Relaxed structures from a DFT study of interstitial O in amorphous In-Zn oxide (In:Zn = 1:2)

They can include metastable forms and reference structures, such as a clean host or a free molecule. Learned potentials proposed many of the starting structures, and made any amorphous part.

A periodic cell (In24O85Zn48, charge -1, net moment 1 μB), relaxed in HSE06:
157
Lattice="12.5277 0 0 0 12.5277 0 0 0 12.5277" pbc="T T T"
Zn 10.156 2.32 0.111
O 10.797 11.834 0.134
In 5.248 0.862 0.261
O 1.922 6.624 0.317
O 6.628 8.552 0.418
O 5.473 3.198 0.527
Zn 4.709 7.71 0.52
O 9.239 6.52 0.556
O 1.25 12.27 0.73
O 7.274 1.075 0.876
O 11.436 9.095 0.872
O 8.975 3.739 0.965
In 2.898 2.766 1.236
O 8.307 10.963 1.317
Zn 12.056 0.205 1.4
Zn 5.136 5.024 1.422
In 0.875 9.631 1.671
O 11.04 1.785 1.807
In 7.162 3.056 1.771
O 2.909 10.357 1.835
Zn 10.269 10.481 1.777
O 12.508 5.155 1.9
Zn 12.319 3.238 2.035
O 4.013 1.059 2.069
Zn 7.556 9.282 2.091
Zn 8.799 5.496 2.163
Zn 2.48 12.319 2.241
O 3.484 4.5 2.292
In 2.158 6.217 2.342
O 4.17 7.321 2.346
O 6.825 5.351 2.351
O 1.346 2.175 2.46
In 7.946 0.111 2.587
O 12.109 11.023 2.608
O 1.578 8.211 3.045
Zn 3.629 9.036 3.095
O 9.32 9.409 3.152
O 8.393 2.245 3.343
Zn 5.781 6.744 3.422
O 6.164 12.239 3.394
O 5.838 3.039 3.594
O 6.708 8.4 3.594
O 9.665 12.346 3.641
O 9.864 5.862 3.713
Zn 10.049 7.823 3.774
In 4.857 1.232 4.021
In 10.353 1.779 4.039
In 11.992 5.394 3.965
Zn 4.223 4.13 4.086
O 1.87 12.451 4.138
O 11.888 3.249 4.15
O 1.573 5.52 4.236
O 11.957 7.613 4.213
In 1.158 1.932 4.537
O 4.235 9.865 4.649
Zn 9.279 10.751 4.63
In 12.428 11.354 4.583
Zn 5.83 10.903 4.707
O 3.314 2.564 4.91
In 7.544 3.244 4.967
O 4.574 5.871 4.987
Zn 1.114 8.317 4.955
O 11.827 0.695 5.269
Zn 7.511 8.667 5.293
O 1.181 10.115 5.546
O 7.427 5.242 5.564
O 9.29 7.905 5.629
In 2.941 11.252 5.569
O 4.688 12.423 5.646
O 7.562 10.659 5.675
Zn 2.628 5.764 5.809
O 10.787 10.532 5.835
O 9.558 2.971 5.858
In 9.327 5.85 6.028
O 11.363 5.411 6.062
O 6.481 2.183 6.289
Zn 11.566 3.455 6.437
O 0.878 2.708 6.503
O 1.575 7.276 6.541
In 5.828 6.206 6.597
O 6.504 8.158 6.902
Zn 10.24 8.992 6.913
Zn 11.091 12.167 6.912
In 2.932 2.621 6.995
Zn 5.513 0.715 7.138
Zn 12.449 6.556 7.224
O 2.277 0.502 7.293
O 3.378 10.117 7.339
O 2.956 4.717 7.421
Zn 9.279 2.101 7.639
Zn 5.099 9.302 7.646
O 9.454 0.185 7.66
In 7.971 11.326 7.656
Zn 6.22 3.187 7.926
Zn 2.486 8.308 7.873
O 8.905 6.355 8.095
O 11.498 8.122 8.121
O 0.08 11.701 8.104
O 4.549 2.136 8.181
O 11.234 2.471 8.235
O 4.245 7.427 8.223
O 8.844 9.565 8.249
In 0.528 1.345 8.318
O 6.049 5.085 8.28
Zn 7.76 7.911 8.491
O 6.572 12.481 8.537
In 2.181 11.283 8.564
O 12.243 5.308 8.746
Zn 12.21 9.841 8.836
O 7.946 2.881 8.86
Zn 4.133 5.479 8.905
Zn 1.554 4.8 8.955
Zn 8.054 4.885 9.208
O 1.521 9.276 9.288
O 1.776 2.835 9.352
O 5.274 10.1 9.463
In 10.766 6.721 9.583
Zn 11.218 3.721 9.699
Zn 5.102 12.002 9.924
O 2.411 6.246 10.009
Zn 4.721 8.133 9.974
O 3.096 12.359 10.042
Zn 7.6 1.359 10.085
In 3.77 2.132 10.12
O 9.847 4.951 10.162
O 6.707 8.006 10.164
Zn 9.371 9.816 10.166
O 11.112 10.658 10.208
O 4.229 4.138 10.35
O 0.252 0.88 10.505
Zn 10.99 0.116 10.735
O 5.744 1.241 10.741
O 9.516 7.984 10.817
O 8.027 11.019 10.831
O 7.44 5.163 11.112
In 1.621 7.893 11.114
O 9.33 1.167 11.168
Zn 0.77 2.686 11.182
O 12.144 6.871 11.3
In 6.374 9.953 11.342
Zn 5.783 4.337 11.436
Zn 1.862 0.162 11.541
O 3.785 8.601 11.582
O 11.568 3.47 11.674
Zn 3.067 5.306 11.666
In 7.702 7.133 11.758
Zn 9.271 4.768 11.939
Zn 11.932 10.346 11.913
O 3.247 1.565 12.061
O 1.283 9.735 12.099
O 4.978 11.349 12.118
O 1.761 3.904 12.317
O 4.869 5.949 12.291
Zn 8.722 12.117 12.288
Zn 3.318 10.325 12.436
Zn 0.28 5.342 12.476
Zn 10.728 7.613 12.47

A periodic cell (In24O85Zn48, charge -1, net moment 1 μB), relaxed in HSE06:
157
Lattice="12.5277 0 0 0 12.5277 0 0 0 12.5277" pbc="T T T"
Zn 10.284 2.455 0.146
In 5.276 0.975 0.203
O 1.866 6.609 0.332
O 10.766 11.77 0.28
O 6.593 8.463 0.408
O 5.569 3.188 0.506
O 9.207 6.586 0.548
Zn 4.649 7.671 0.496
O 1.295 12.361 0.684
O 7.348 1.106 0.774
O 11.5 9.063 0.909
O 9.017 3.788 0.976
O 7.883 10.872 1.132
In 2.819 2.735 1.215
Zn 12.126 0.24 1.42
Zn 5.104 5.018 1.42
In 0.948 9.508 1.688
O 11.079 1.808 1.813
In 7.211 3.095 1.81
O 2.961 10.34 1.805
O 12.482 5.206 1.93
Zn 10.443 10.509 1.867
O 3.966 1.08 1.984
Zn 12.316 3.309 2.129
Zn 7.59 9.154 2.124
Zn 8.779 5.577 2.17
Zn 2.479 12.249 2.228
O 3.475 4.443 2.288
O 6.815 5.269 2.349
O 4.221 7.229 2.325
In 2.133 6.184 2.361
In 7.868 0.066 2.498
O 1.299 2.156 2.472
O 12.274 11.01 2.622
O 9.353 9.42 3.039
O 1.744 8.196 3.073
Zn 3.655 8.962 3.091
O 6.077 12.282 3.283
O 8.327 2.169 3.356
O 9.677 12.266 3.374
Zn 5.769 6.652 3.475
O 6.735 8.284 3.58
O 5.806 3.021 3.734
O 9.784 5.889 3.739
In 4.723 1.242 3.923
Zn 10.137 7.895 3.856
In 10.328 1.752 3.965
In 11.955 5.488 4.038
Zn 4.169 4.153 4.121
O 11.844 3.269 4.153
O 1.578 5.44 4.247
O 1.909 12.442 4.151
In 1.117 1.934 4.539
O 11.868 7.545 4.506
Zn 9.299 10.759 4.529
O 4.298 9.842 4.613
Zn 5.821 10.972 4.632
In 12.504 11.336 4.616
O 3.256 2.575 4.916
Zn 1.026 8.292 4.924
O 4.571 5.885 5.033
In 7.51 3.163 5.052
O 11.771 0.666 5.207
Zn 7.406 8.711 5.287
O 7.585 10.723 5.516
O 4.635 12.464 5.535
O 9.163 7.972 5.642
O 1.222 10.09 5.616
In 2.993 11.169 5.558
O 7.359 5.179 5.661
O 9.545 2.839 5.814
Zn 2.604 5.793 5.819
O 10.768 10.574 5.775
In 9.263 5.901 5.956
O 11.256 5.328 6.125
Zn 11.474 3.404 6.416
O 0.811 2.673 6.505
O 6.872 1.949 6.573
O 1.576 7.283 6.566
In 5.756 6.307 6.7
Zn 10.27 9.001 6.833
O 6.443 8.293 6.936
Zn 11.028 12.197 6.884
In 2.874 2.631 6.999
Zn 5.457 0.684 7.067
Zn 12.38 6.589 7.123
O 2.259 0.526 7.346
O 2.935 4.704 7.418
O 3.468 10.132 7.426
In 7.948 11.343 7.509
Zn 9.145 2.091 7.617
O 9.399 0.176 7.732
Zn 2.569 8.317 7.844
Zn 5.305 9.679 7.826
Zn 6.278 3.158 8.006
O 4.584 2.123 8.092
O 8.926 6.391 8.072
O 11.477 8.167 8.1
O 0.016 11.726 8.085
O 6.009 11.656 8.086
O 8.873 9.64 8.205
In 0.48 1.365 8.307
O 11.171 2.455 8.261
O 6.066 5.053 8.292
O 4.258 7.338 8.255
Zn 7.836 7.972 8.35
In 2.139 11.293 8.539
O 12.219 5.354 8.728
Zn 12.197 9.855 8.841
Zn 1.516 4.835 8.909
Zn 4.114 5.431 8.921
O 7.989 2.922 9.007
Zn 8.041 4.968 9.194
O 1.791 2.837 9.31
O 1.519 9.294 9.258
In 10.762 6.772 9.558
Zn 11.187 3.791 9.652
O 5.636 9.821 9.88
In 3.798 2.083 10.021
O 2.381 6.208 10.034
O 6.692 7.835 9.958
Zn 4.706 8.049 10.021
Zn 5.203 11.871 9.975
O 3.199 12.27 10.02
Zn 9.341 9.924 10.114
O 9.83 5.022 10.181
O 4.253 4.073 10.327
O 11.129 10.699 10.257
Zn 7.778 1.603 10.419
O 0.308 0.882 10.503
O 5.89 1.142 10.611
Zn 11.056 0.126 10.699
O 9.498 8.09 10.804
O 8.076 11.202 10.824
Zn 0.787 2.713 11.13
O 7.421 5.241 11.109
In 1.594 7.881 11.106
O 9.516 1.256 11.254
O 12.115 6.916 11.282
Zn 5.778 4.377 11.418
Zn 1.948 0.166 11.501
O 11.628 3.579 11.638
O 3.7 8.551 11.577
Zn 3.021 5.274 11.666
In 7.728 7.216 11.684
Zn 9.236 4.832 11.949
In 6.614 10.287 11.932
O 3.317 1.604 11.978
Zn 11.942 10.333 11.954
O 1.285 9.743 12.104
O 4.927 11.451 12.138
O 1.753 3.885 12.325
O 4.805 5.907 12.271
Zn 8.863 12.184 12.334
Zn 3.308 10.3 12.402
Zn 0.227 5.334 12.481
Zn 10.722 7.641 12.474

A periodic cell (In24O85Zn48, charge -2), relaxed in r2SCAN:
157
Lattice="12.5277 0 0 0 12.5277 0 0 0 12.5277" pbc="T T T"
Zn 10.155 2.305 0.108
O 10.804 11.848 0.131
In 5.254 0.874 0.277
O 1.944 6.632 0.304
O 6.648 8.55 0.418
O 5.453 3.205 0.526
O 9.26 6.499 0.549
Zn 4.713 7.732 0.503
O 1.247 12.28 0.747
O 7.3 1.084 0.85
O 11.462 9.096 0.863
O 9.002 3.736 0.973
In 2.892 2.778 1.236
O 8.321 10.95 1.295
Zn 12.06 0.222 1.413
Zn 5.128 5.075 1.405
In 0.92 9.619 1.687
O 11.032 1.792 1.812
In 7.163 3.086 1.765
O 2.971 10.391 1.815
Zn 10.285 10.468 1.783
O 12.494 5.192 1.901
O 4.018 1.077 2.091
Zn 12.284 3.283 2.055
Zn 7.581 9.264 2.086
Zn 8.818 5.521 2.176
Zn 2.505 12.317 2.245
O 3.487 4.52 2.271
O 6.838 5.367 2.311
O 4.229 7.292 2.313
O 1.314 2.196 2.442
In 2.148 6.237 2.357
In 7.962 0.11 2.574
O 12.115 11.021 2.598
O 1.73 8.243 3.038
Zn 3.654 9.011 3.087
O 9.326 9.393 3.152
O 8.375 2.226 3.336
Zn 5.803 6.732 3.426
O 6.17 12.251 3.393
O 5.828 3.087 3.58
O 6.684 8.418 3.575
O 9.69 12.321 3.631
O 9.793 5.835 3.761
Zn 10.137 7.863 3.866
In 10.345 1.777 4.047
In 11.97 5.462 4.018
In 4.884 1.262 4.058
Zn 4.193 4.161 4.078
O 1.861 12.46 4.127
O 11.871 3.268 4.155
O 1.594 5.429 4.232
In 1.149 1.96 4.526
O 11.882 7.517 4.453
O 4.258 9.858 4.64
Zn 9.256 10.735 4.628
In 12.416 11.352 4.587
Zn 5.836 10.908 4.703
O 3.308 2.578 4.9
Zn 1.008 8.308 4.892
In 7.535 3.251 4.968
O 4.564 5.899 4.968
O 11.821 0.701 5.298
Zn 7.461 8.687 5.277
O 1.174 10.098 5.548
In 2.934 11.235 5.549
O 7.375 5.239 5.598
O 9.194 7.935 5.669
O 7.554 10.686 5.685
O 4.689 12.409 5.661
Zn 2.613 5.767 5.801
O 10.767 10.538 5.836
O 9.524 2.89 5.863
In 9.296 5.873 6.007
O 11.299 5.319 6.139
O 6.384 2.179 6.238
Zn 11.542 3.418 6.448
O 0.872 2.711 6.515
O 1.569 7.267 6.522
In 5.774 6.231 6.627
O 6.496 8.188 6.913
Zn 10.257 8.973 6.885
Zn 11.079 12.164 6.921
In 2.936 2.626 6.995
Zn 12.416 6.556 7.142
Zn 5.503 0.69 7.161
O 2.287 0.493 7.289
O 3.378 10.099 7.329
O 2.981 4.727 7.418
Zn 5.103 9.328 7.621
O 9.465 0.166 7.727
Zn 9.279 2.079 7.665
In 7.967 11.303 7.696
Zn 2.472 8.297 7.837
Zn 6.205 3.193 7.893
O 8.901 6.355 8.112
O 11.506 8.119 8.104
O 0.076 11.68 8.094
O 4.553 2.126 8.191
O 11.222 2.455 8.25
O 4.247 7.414 8.192
In 0.525 1.332 8.309
O 6.045 5.08 8.309
O 8.873 9.547 8.265
Zn 7.77 7.911 8.479
In 2.184 11.271 8.565
O 6.588 12.515 8.566
O 12.256 5.314 8.744
O 7.925 2.877 8.834
Zn 12.199 9.831 8.817
Zn 1.558 4.816 8.935
Zn 4.134 5.479 8.932
Zn 8.054 4.876 9.199
O 1.773 2.841 9.342
O 1.521 9.262 9.274
O 5.288 10.114 9.438
In 10.767 6.717 9.565
Zn 11.251 3.729 9.692
Zn 4.726 8.125 9.941
Zn 5.11 12.008 9.945
O 2.432 6.248 9.999
Zn 7.593 1.353 10.07
In 3.756 2.124 10.127
O 3.098 12.352 10.055
O 9.854 4.932 10.153
O 6.707 7.992 10.15
Zn 9.394 9.805 10.18
O 11.13 10.657 10.213
O 4.217 4.133 10.368
O 0.261 0.87 10.505
Zn 10.99 0.118 10.725
O 5.744 1.258 10.747
O 9.516 7.977 10.827
O 8.046 11.035 10.801
O 9.331 1.173 11.148
O 7.458 5.114 11.114
In 1.625 7.904 11.097
Zn 0.769 2.68 11.181
O 12.15 6.872 11.297
In 6.397 9.942 11.327
Zn 5.791 4.316 11.425
Zn 1.862 0.135 11.556
O 3.811 8.623 11.553
O 11.564 3.462 11.676
Zn 3.076 5.316 11.672
In 7.691 7.096 11.761
Zn 9.313 4.741 11.937
Zn 11.956 10.363 11.921
O 3.237 1.549 12.073
O 1.31 9.759 12.092
O 5.003 11.36 12.095
O 4.903 5.975 12.245
O 1.754 3.916 12.298
Zn 8.726 12.127 12.279
Zn 3.336 10.348 12.418
Zn 0.28 5.354 12.481
Zn 10.735 7.613 12.477

A periodic cell (In24O85Zn48, charge -2), relaxed in HSE06:
157
Lattice="12.5277 0 0 0 12.5277 0 0 0 12.5277" pbc="T T T"
Zn 10.171 2.326 0.113
O 10.81 11.837 0.139
In 5.255 0.883 0.257
O 1.927 6.623 0.321
O 6.656 8.552 0.403
O 5.489 3.204 0.515
O 9.247 6.516 0.544
Zn 4.737 7.712 0.513
O 1.262 12.309 0.729
O 7.282 1.078 0.862
O 11.46 9.09 0.877
O 8.986 3.74 0.953
In 2.876 2.764 1.236
O 8.327 10.957 1.32
Zn 12.068 0.214 1.404
Zn 5.128 5.036 1.408
In 0.913 9.598 1.69
O 11.046 1.792 1.811
In 7.171 3.073 1.765
O 2.945 10.386 1.827
Zn 10.294 10.471 1.794
O 12.488 5.187 1.919
O 4.014 1.076 2.068
Zn 12.299 3.277 2.082
Zn 7.593 9.261 2.086
Zn 8.811 5.518 2.168
Zn 2.492 12.315 2.242
O 3.483 4.497 2.274
O 6.832 5.346 2.324
O 4.222 7.286 2.323
In 2.157 6.225 2.358
O 1.328 2.191 2.466
In 7.955 0.116 2.574
O 12.139 11.017 2.601
O 1.713 8.227 3.029
Zn 3.634 9.005 3.087
O 9.342 9.387 3.154
O 8.387 2.234 3.322
Zn 5.804 6.731 3.412
O 6.173 12.274 3.396
O 5.836 3.057 3.589
O 6.699 8.405 3.569
O 9.674 12.333 3.626
O 9.804 5.842 3.747
Zn 10.147 7.858 3.876
In 4.854 1.255 4.027
In 10.352 1.77 4.034
In 11.973 5.459 4.023
Zn 4.205 4.145 4.078
O 1.876 12.459 4.138
O 11.874 3.262 4.159
O 1.596 5.455 4.231
In 1.153 1.945 4.538
O 11.875 7.495 4.513
O 4.271 9.853 4.629
Zn 9.272 10.737 4.619
In 12.431 11.35 4.582
Zn 5.833 10.929 4.692
O 3.31 2.574 4.911
Zn 1.012 8.291 4.892
In 7.549 3.218 4.965
O 4.58 5.879 4.982
O 11.83 0.688 5.271
Zn 7.451 8.689 5.281
O 1.186 10.096 5.513
In 2.946 11.207 5.529
O 7.413 5.2 5.594
O 4.663 12.422 5.633
O 9.184 7.935 5.669
O 7.556 10.682 5.668
O 9.533 2.841 5.843
Zn 2.62 5.783 5.806
O 10.78 10.54 5.829
In 9.305 5.885 5.997
O 11.283 5.299 6.135
O 6.435 2.175 6.269
Zn 11.534 3.395 6.428
O 0.872 2.699 6.507
O 1.568 7.269 6.537
In 5.824 6.198 6.598
O 6.471 8.162 6.903
Zn 10.242 8.981 6.884
Zn 11.089 12.164 6.912
In 2.925 2.632 6.995
Zn 5.481 0.706 7.134
Zn 12.389 6.57 7.12
O 2.28 0.524 7.325
O 3.367 10.117 7.326
O 2.96 4.723 7.42
O 9.466 0.154 7.715
Zn 9.278 2.068 7.657
Zn 5.077 9.297 7.651
In 7.962 11.32 7.658
Zn 6.218 3.183 7.912
Zn 2.458 8.3 7.861
O 8.89 6.36 8.094
O 11.492 8.132 8.109
O 0.084 11.693 8.098
O 4.544 2.141 8.181
O 11.228 2.45 8.249
O 4.228 7.43 8.233
O 8.845 9.568 8.249
In 0.532 1.347 8.325
O 6.039 5.078 8.284
Zn 7.761 7.918 8.466
O 6.548 12.468 8.519
In 2.186 11.288 8.556
O 12.248 5.338 8.738
Zn 12.212 9.839 8.83
O 7.942 2.877 8.852
Zn 1.548 4.832 8.933
Zn 4.129 5.481 8.909
Zn 8.062 4.89 9.193
O 1.525 9.281 9.292
O 1.768 2.854 9.357
O 5.263 10.101 9.465
In 10.781 6.729 9.569
Zn 11.238 3.751 9.673
Zn 5.106 12.008 9.928
O 2.416 6.253 10.018
Zn 4.719 8.128 9.976
O 3.1 12.358 10.045
Zn 7.611 1.386 10.114
In 3.763 2.14 10.114
O 9.853 4.961 10.149
O 6.712 8.01 10.152
Zn 9.385 9.819 10.155
O 11.128 10.655 10.22
O 4.227 4.139 10.352
O 0.257 0.882 10.505
Zn 10.996 0.113 10.732
O 5.752 1.253 10.733
O 9.53 7.99 10.815
O 8.037 11.019 10.828
O 7.45 5.16 11.099
In 1.627 7.898 11.12
O 9.338 1.166 11.173
Zn 0.761 2.699 11.177
O 12.152 6.878 11.302
In 6.382 9.951 11.329
Zn 5.789 4.342 11.424
Zn 1.868 0.168 11.538
O 3.801 8.611 11.589
O 11.561 3.478 11.66
Zn 3.065 5.307 11.669
In 7.719 7.131 11.736
Zn 9.29 4.768 11.93
Zn 11.951 10.35 11.928
O 3.257 1.575 12.057
O 1.3 9.741 12.111
O 5 11.364 12.106
O 1.754 3.908 12.319
O 4.876 5.954 12.266
Zn 8.738 12.108 12.288
Zn 3.341 10.338 12.44
Zn 0.281 5.355 12.499
Zn 10.737 7.616 12.474
